Relaxed structures from a DFT study of S substituting for Al at the coincidence interface of Al-terminated θ-CuAl2(001) with O-terminated α-quartz SiO2(0001)

They can include metastable forms and reference structures, such as a clean host or a free molecule. Learned potentials proposed many of the starting structures, and made any amorphous part.

A slab (Al59Cu30O60SSi25, net moment 1.7 μB), relaxed in r2SCAN with the first 33 atoms held:
175
Lattice="6.0007 6.0007 0 -12.0015 6.0007 0 0 0 34.44" pbc="T T F"
Si 0.973 8.276 14.96
Si -8.948 5.575 15.169
Si -3.844 6.82 15.224
Si -0.735 3.488 15.343
Si -7.188 10.127 15.366
O -0.461 8.734 15.455
O -10.153 6.341 15.935
O -2.442 6.659 16.078
O 3.544 3.689 16.25
O -8.274 4.513 16.232
O -5.091 6.608 16.162
O 2.003 7.923 16.155
O 0.512 3.317 16.334
O -2.027 3.926 16.295
Al -1.923 8.589 16.326
O -5.868 10.186 16.315
Al -11.251 5.637 17.222
Cu -9.641 8.009 17.177
Al -3.192 2.905 17.411
Al -2.028 5.475 17.397
Cu 2.129 6.307 17.576
Al 0.736 4.32 17.81
Al -5.433 6.169 17.845
Al 3.356 4.197 17.956
Al -7.807 4.883 18.028
Cu -5.854 8.768 18.124
Cu 0.384 1.928 18.578
Cu -5.693 3.621 18.627
Al 4.371 6.695 18.581
Al -0.073 6.829 18.58
Al -7.758 7.617 18.769
Cu -3.624 4.786 19.001
Al -4.044 9.908 18.999
O -8.612 7.804 6.536
O -3.505 9.715 6.499
O -0.246 0.691 6.578
O -3.262 3.976 6.571
O 1.544 5.704 6.677
O -10.895 6.523 7.42
O -6.269 7.831 7.604
O -2.166 4.127 7.747
O 2.668 5.832 7.825
Si -4.077 9.253 7.903
Si -7.91 7.769 7.986
Si -3.747 4.032 8.113
O -5.754 9.101 8.078
Si -0.337 0.581 8.188
Si 1.139 5.423 8.217
O -3.461 7.805 8.328
O -4.452 5.33 8.739
O -4.342 2.748 8.841
O 0.854 3.965 8.792
O -8.239 6.421 8.813
O 5.199 5.304 8.987
O -8.241 8.999 8.994
O -0.689 1.847 9.104
O 0.288 6.516 9.056
O -3.822 10.295 9.144
Si -3.896 6.705 9.4
Si -0.031 3.114 9.839
Si -7.515 10.153 9.837
Si -8.954 5.438 9.856
Si 0.896 7.782 9.875
O -2.595 6.332 10.291
O -1.213 4.04 10.405
O -5.058 7.265 10.376
O -0.261 8.588 10.65
O -7.796 4.748 10.75
O 3.325 4.899 10.69
O -9.933 6.253 10.874
O 1.95 7.186 10.941
O -6.46 9.519 10.896
O 0.88 2.593 11.073
Si -1.938 5.21 11.224
Si -5.687 8.237 11.476
Si -6.908 3.725 11.588
Si 2.693 5.966 11.696
Si -10.466 7.372 11.903
O -3.106 4.444 12.047
O -0.883 5.974 12.181
O -5.739 4.554 12.347
O -6.724 7.332 12.339
O -4.511 8.784 12.452
O 1.607 5.117 12.572
O 3.805 6.694 12.606
O -1.877 9.014 12.703
O -9.252 7.946 12.83
O 0.415 0.739 12.905
Si -4.313 4.619 13.085
Si 0.268 5.689 13.271
Si -3.317 9.238 13.383
Si -7.78 7.762 13.475
Si -1.005 0.797 13.673
O -4.026 6.045 13.836
O -9.486 4.76 13.882
O 0.762 7.034 13.977
O -7.145 9.104 14.12
O -4.252 3.468 14.193
O -0.401 4.702 14.352
O -1.113 2.177 14.515
O -7.861 6.651 14.663
O 4.765 5.63 14.765
O -3.392 8.397 14.838
Cu -1.884 8.471 18.87
Cu -9.756 6.349 19.193
Cu -1.038 4.269 19.51
Cu -4.089 7.402 19.535
Cu 2.035 7.696 19.589
Cu -7.02 10.36 19.691
Al -2.128 6.312 20.626
Al 0.942 5.438 20.756
Al -0.198 2.289 20.895
Al 2.866 3.507 20.906
Al -5.136 5.423 20.862
Al -6.019 8.337 20.854
Al -0.111 8.405 20.877
Al -3.12 3.51 21.036
Al 3.893 6.31 21.073
Al -7.96 6.356 21.07
Al -2.879 9.211 21.115
Al -4.89 11.147 21.153
Cu -10.082 7.373 21.88
Cu -1.032 4.401 22.003
Cu 1.899 7.408 22.044
Cu -6.998 4.366 22.115
Cu -4.049 7.32 22.107
Cu -7.02 10.323 22.116
Al 1.005 3.393 23.174
Al -0.104 6.413 23.235
Al -8.023 8.299 23.216
Al -0.091 0.401 23.262
Al -2.009 2.317 23.267
Al -4.991 3.441 23.32
Al -9.085 5.27 23.345
Al -3.054 5.34 23.257
Al 2.876 5.281 23.318
Al -6.082 6.409 23.34
Al -5.001 9.351 23.345
Al -1.994 8.309 23.427
Cu -1.036 4.349 24.421
Cu -10.048 7.346 24.384
Cu -4.048 7.338 24.532
Cu 1.957 7.353 24.455
Cu -7.035 10.329 24.506
Cu -7.038 4.354 24.552
Al -0.058 2.3 25.533
Al 2.892 3.403 25.575
Al 0.985 5.309 25.604
Al -1.954 6.351 25.645
Al 4.009 6.401 25.58
Al -7.97 6.457 25.613
Al -3.05 3.359 25.688
Al -4.978 5.268 25.683
Al -0.051 8.29 25.673
Al -5.009 11.348 25.708
Al -3.127 9.432 25.766
Al -5.973 8.431 25.857
Cu -10.005 7.385 26.82
Cu -1.039 4.287 26.904
Cu -7.054 10.465 26.938
Cu -7.093 4.359 27.018
Cu -3.987 7.307 26.963
Cu 2.037 7.338 26.95
Al -1.662 2.005 27.814
Al 0.969 3.319 27.918
Al -4.959 3.409 27.935
Al -3.109 5.231 27.916
Al 2.818 5.195 27.87
Al -6.146 6.497 27.893
Al -1.824 8.128 27.868
Al -8 8.407 27.889
Al 0.024 6.273 27.965
Al -8.842 5.671 28.179
Al -11.702 6.172 28.267
S -10.306 5.243 29.773

A slab (Al59Cu30O60SSi25, net moment 1.7 μB), relaxed in r2SCAN with the first 33 atoms held:
175
Lattice="6.0007 6.0007 0 -12.0015 6.0007 0 0 0 34.44" pbc="T T F"
Si 0.973 8.276 14.96
Si -8.948 5.575 15.169
Si -3.844 6.82 15.224
Si -0.735 3.488 15.343
Si -7.188 10.127 15.366
O -0.461 8.734 15.455
O -10.153 6.341 15.935
O -2.442 6.659 16.078
O 3.544 3.689 16.25
O -8.274 4.513 16.232
O -5.091 6.608 16.162
O 2.003 7.923 16.155
O 0.512 3.317 16.334
O -2.027 3.926 16.295
Al -1.923 8.589 16.326
O -5.868 10.186 16.315
Al -11.251 5.637 17.222
Cu -9.641 8.009 17.177
Al -3.192 2.905 17.411
Al -2.028 5.475 17.397
Cu 2.129 6.307 17.576
Al 0.736 4.32 17.81
Al -5.433 6.169 17.845
Al 3.356 4.197 17.956
Al -7.807 4.883 18.028
Cu -5.854 8.768 18.124
Cu 0.384 1.928 18.578
Cu -5.693 3.621 18.627
Al 4.371 6.695 18.581
Al -0.073 6.829 18.58
Al -7.758 7.617 18.769
Cu -3.624 4.786 19.001
Al -4.044 9.908 18.999
O -8.612 7.804 6.537
O -3.501 9.713 6.498
O -0.251 0.682 6.574
O -3.266 3.974 6.569
O 1.546 5.707 6.675
O -10.898 6.514 7.411
O -6.267 7.832 7.604
O -2.167 4.128 7.742
O 2.67 5.835 7.823
Si -4.075 9.254 7.903
Si -7.908 7.77 7.985
Si -3.747 4.032 8.113
O -5.752 9.103 8.077
Si -0.337 0.579 8.185
Si 1.141 5.426 8.215
O -3.459 7.806 8.329
O -4.452 5.332 8.736
O -4.339 2.75 8.845
O 0.856 3.968 8.791
O -8.237 6.422 8.812
O 5.2 5.306 8.991
O -8.239 9 8.993
O -0.684 1.849 9.097
O 0.289 6.519 9.053
O -3.82 10.297 9.143
Si -3.896 6.705 9.399
Si -0.03 3.115 9.835
Si -7.514 10.153 9.839
Si -8.952 5.439 9.856
Si 0.896 7.782 9.876
O -2.596 6.331 10.291
O -1.213 4.039 10.401
O -5.058 7.265 10.375
O -0.262 8.588 10.65
O -7.795 4.749 10.75
O 3.324 4.898 10.691
O -9.932 6.255 10.873
O 1.948 7.183 10.942
O -6.459 9.52 10.897
O 0.88 2.594 11.071
Si -1.938 5.209 11.223
Si -5.687 8.237 11.476
Si -6.907 3.725 11.588
Si 2.693 5.964 11.698
Si -10.466 7.374 11.902
O -3.103 4.442 12.048
O -0.881 5.971 12.179
O -5.737 4.554 12.345
O -6.723 7.332 12.34
O -4.51 8.783 12.452
O 1.609 5.116 12.575
O 3.806 6.694 12.606
O -1.876 9.015 12.703
O -9.252 7.947 12.828
O 0.416 0.74 12.903
Si -4.311 4.619 13.086
Si 0.268 5.689 13.272
Si -3.317 9.238 13.384
Si -7.78 7.762 13.474
Si -1.004 0.797 13.672
O -4.025 6.045 13.836
O -9.487 4.76 13.883
O 0.761 7.035 13.976
O -7.145 9.104 14.12
O -4.252 3.468 14.194
O -0.402 4.703 14.353
O -1.113 2.177 14.514
O -7.861 6.65 14.662
O 4.766 5.63 14.764
O -3.392 8.397 14.839
Cu -1.884 8.473 18.869
Cu -9.753 6.35 19.191
Cu -1.033 4.256 19.51
Cu -4.085 7.395 19.536
Cu 2.036 7.697 19.585
Cu -7.026 10.355 19.697
Al -2.116 6.309 20.62
Al 0.953 5.43 20.751
Al -6.01 8.338 20.84
Al -0.177 2.285 20.902
Al 2.875 3.487 20.93
Al -5.126 5.413 20.861
Al -0.107 8.398 20.883
Al -3.106 3.506 21.032
Al 3.904 6.29 21.075
Al -7.954 6.383 21.081
Al -2.878 9.227 21.109
Al -4.897 11.162 21.149
Cu -10.08 7.369 21.911
Cu -1.013 4.388 21.994
Cu 1.924 7.396 22.04
Cu -6.991 4.375 22.114
Cu -4.04 7.321 22.085
Cu -7.013 10.309 22.127
Al 1.025 3.373 23.212
Al -3.037 5.328 23.227
Al -0.064 6.383 23.229
Al -0.079 0.401 23.287
Al -1.991 2.305 23.269
Al -4.98 3.435 23.305
Al -9.056 5.309 23.345
Al 2.888 5.265 23.332
Al -6.094 6.424 23.342
Al -8.049 8.302 23.266
Al -4.991 9.36 23.337
Al -1.931 8.29 23.378
Cu -1.01 4.342 24.404
Cu 1.966 7.351 24.45
Cu -10.037 7.338 24.463
Cu -4.024 7.338 24.474
Cu -7.05 10.309 24.514
Cu -7.017 4.363 24.557
Al -0.065 2.283 25.588
Al -3.068 3.413 25.614
Al 1.059 5.251 25.584
Al -1.929 6.385 25.592
Al 4.018 6.384 25.635
Al -5.01 11.289 25.614
Al -4.983 5.316 25.677
Al -0.046 8.311 25.688
Al -3.09 9.394 25.656
Al 3.001 3.243 25.808
Al -8.004 6.397 25.764
Al -6.072 8.297 25.756
Cu -1.004 4.317 26.86
Cu -10.076 7.252 26.948
Cu -4.005 7.346 26.884
Cu 1.993 7.354 26.92
Cu -7.021 10.356 26.934
Cu -7.062 4.375 27.043
Al -1.901 2.247 27.854
Al 1.027 3.365 27.897
Al -4.876 3.496 27.89
Al -9.384 5.001 27.887
Al 2.863 5.24 27.878
Al -3.014 5.317 27.884
Al -0.03 6.323 27.909
Al -1.912 8.18 27.885
Al -0.085 0.339 27.968
Al -6.019 6.375 28.032
Al -5.258 9.145 28.289
S -6.224 7.728 29.758

A slab (Al59Cu30O60SSi25, net moment 1.7 μB), relaxed in r2SCAN with the first 33 atoms held:
175
Lattice="6.0007 6.0007 0 -12.0015 6.0007 0 0 0 34.44" pbc="T T F"
Si 0.973 8.276 14.96
Si -8.948 5.575 15.169
Si -3.844 6.82 15.224
Si -0.735 3.488 15.343
Si -7.188 10.127 15.366
O -0.461 8.734 15.455
O -10.153 6.341 15.935
O -2.442 6.659 16.078
O 3.544 3.689 16.25
O -8.274 4.513 16.232
O -5.091 6.608 16.162
O 2.003 7.923 16.155
O 0.512 3.317 16.334
O -2.027 3.926 16.295
Al -1.923 8.589 16.326
O -5.868 10.186 16.315
Al -11.251 5.637 17.222
Cu -9.641 8.009 17.177
Al -3.192 2.905 17.411
Al -2.028 5.475 17.397
Cu 2.129 6.307 17.576
Al 0.736 4.32 17.81
Al -5.433 6.169 17.845
Al 3.356 4.197 17.956
Al -7.807 4.883 18.028
Cu -5.854 8.768 18.124
Cu 0.384 1.928 18.578
Cu -5.693 3.621 18.627
Al 4.371 6.695 18.581
Al -0.073 6.829 18.58
Al -7.758 7.617 18.769
Cu -3.624 4.786 19.001
Al -4.044 9.908 18.999
O -8.613 7.803 6.536
O -3.511 9.716 6.497
O -0.243 0.707 6.582
O -3.258 3.981 6.572
O 1.525 5.705 6.674
O -10.894 6.534 7.427
O -6.272 7.827 7.607
O -2.168 4.122 7.755
O 2.657 5.83 7.815
Si -4.081 9.252 7.902
Si -7.914 7.767 7.986
Si -3.752 4.031 8.112
O -5.757 9.099 8.078
Si -0.339 0.585 8.191
Si 1.131 5.419 8.216
O -3.464 7.804 8.325
O -4.455 5.329 8.74
O -4.358 2.746 8.828
O 0.849 3.96 8.789
O -8.242 6.42 8.813
O 5.195 5.302 8.979
O -8.244 8.998 8.994
O -0.696 1.845 9.113
O 0.285 6.509 9.063
O -3.825 10.293 9.143
Si -3.898 6.705 9.398
Si -0.033 3.113 9.841
Si -7.516 10.153 9.835
Si -8.956 5.435 9.856
Si 0.894 7.781 9.873
O -2.597 6.333 10.289
O -1.21 4.044 10.411
O -5.058 7.267 10.375
O -7.798 4.745 10.748
O 3.326 4.902 10.688
O -0.261 8.586 10.653
O -9.934 6.25 10.877
O 1.957 7.193 10.934
O -6.46 9.521 10.894
O 0.882 2.592 11.073
Si -1.941 5.213 11.225
Si -5.688 8.239 11.475
Si -6.909 3.724 11.588
Si 2.692 5.969 11.692
Si -10.467 7.371 11.904
O -3.11 4.446 12.044
O -0.891 5.98 12.186
O -5.742 4.556 12.347
O -6.725 7.334 12.338
O -4.513 8.785 12.452
O 1.6 5.122 12.561
O 3.801 6.693 12.609
O -1.879 9.013 12.703
O -9.254 7.945 12.831
O 0.412 0.739 12.904
Si -4.315 4.62 13.085
Si 0.264 5.691 13.27
Si -3.318 9.238 13.384
Si -7.78 7.762 13.475
Si -1.008 0.797 13.673
O -4.026 6.045 13.836
O -9.487 4.761 13.883
O 0.762 7.032 13.979
O -7.145 9.104 14.12
O -4.253 3.467 14.192
O -0.4 4.699 14.349
O -1.114 2.176 14.516
O -7.861 6.65 14.663
O 4.764 5.63 14.766
O -3.393 8.397 14.839
Cu -1.883 8.475 18.864
Cu -9.755 6.351 19.198
Cu -1.036 4.26 19.512
Cu -4.081 7.396 19.532
Cu 2.038 7.688 19.586
Cu -7.032 10.35 19.7
Al -2.116 6.307 20.626
Al 0.948 5.433 20.75
Al -6.007 8.337 20.841
Al -0.191 2.273 20.896
Al 2.869 3.497 20.927
Al -5.125 5.411 20.859
Al -0.104 8.379 20.887
Al -3.116 3.5 21.034
Al 3.901 6.288 21.077
Al -7.948 6.363 21.07
Al -2.885 9.212 21.112
Al -4.906 11.152 21.147
Cu -10.077 7.36 21.895
Cu -1.02 4.383 21.998
Cu 1.919 7.384 22.045
Cu -6.991 4.356 22.096
Cu -4.038 7.313 22.091
Cu -7.018 10.303 22.125
Al 1.021 3.371 23.185
Al -3.043 5.334 23.249
Al -0.083 6.399 23.233
Al -0.086 0.386 23.284
Al -2.001 2.294 23.252
Al -4.998 3.404 23.312
Al -9.069 5.264 23.324
Al 2.885 5.269 23.336
Al -6.068 6.39 23.32
Al -8.02 8.28 23.251
Al -4.979 9.355 23.33
Al -1.958 8.278 23.407
Cu -1.015 4.343 24.39
Cu -10.046 7.327 24.418
Cu -7.023 4.342 24.539
Cu -4.026 7.344 24.51
Cu 1.956 7.343 24.469
Cu -7.035 10.327 24.513
Al -0.088 2.263 25.555
Al -3.057 3.39 25.573
Al 2.903 3.355 25.645
Al -4.942 5.285 25.61
Al 1.002 5.308 25.61
Al -7.99 6.398 25.636
Al -4.938 11.242 25.645
Al -1.975 6.371 25.7
Al 3.987 6.382 25.66
Al -6.076 8.284 25.68
Al -0.055 8.298 25.757
Al -2.949 9.287 25.841
Cu -1.004 4.322 26.798
Cu -10.039 7.295 26.913
Cu -4.026 7.269 26.944
Cu -6.917 4.372 26.978
Cu 1.938 7.354 26.977
Cu -7.026 10.333 26.975
Al -0.165 0.472 27.846
Al -1.989 2.378 27.901
Al 0.979 3.329 27.864
Al -4.644 3.686 27.853
Al -9.048 5.238 27.916
Al 2.831 5.196 27.87
Al -7.977 8.24 27.913
Al -4.9 9.389 27.917
Al -6.074 6.43 27.951
Al 0.108 6.13 28.096
Al -2.726 5.52 28.256
S -1.311 6.452 29.747
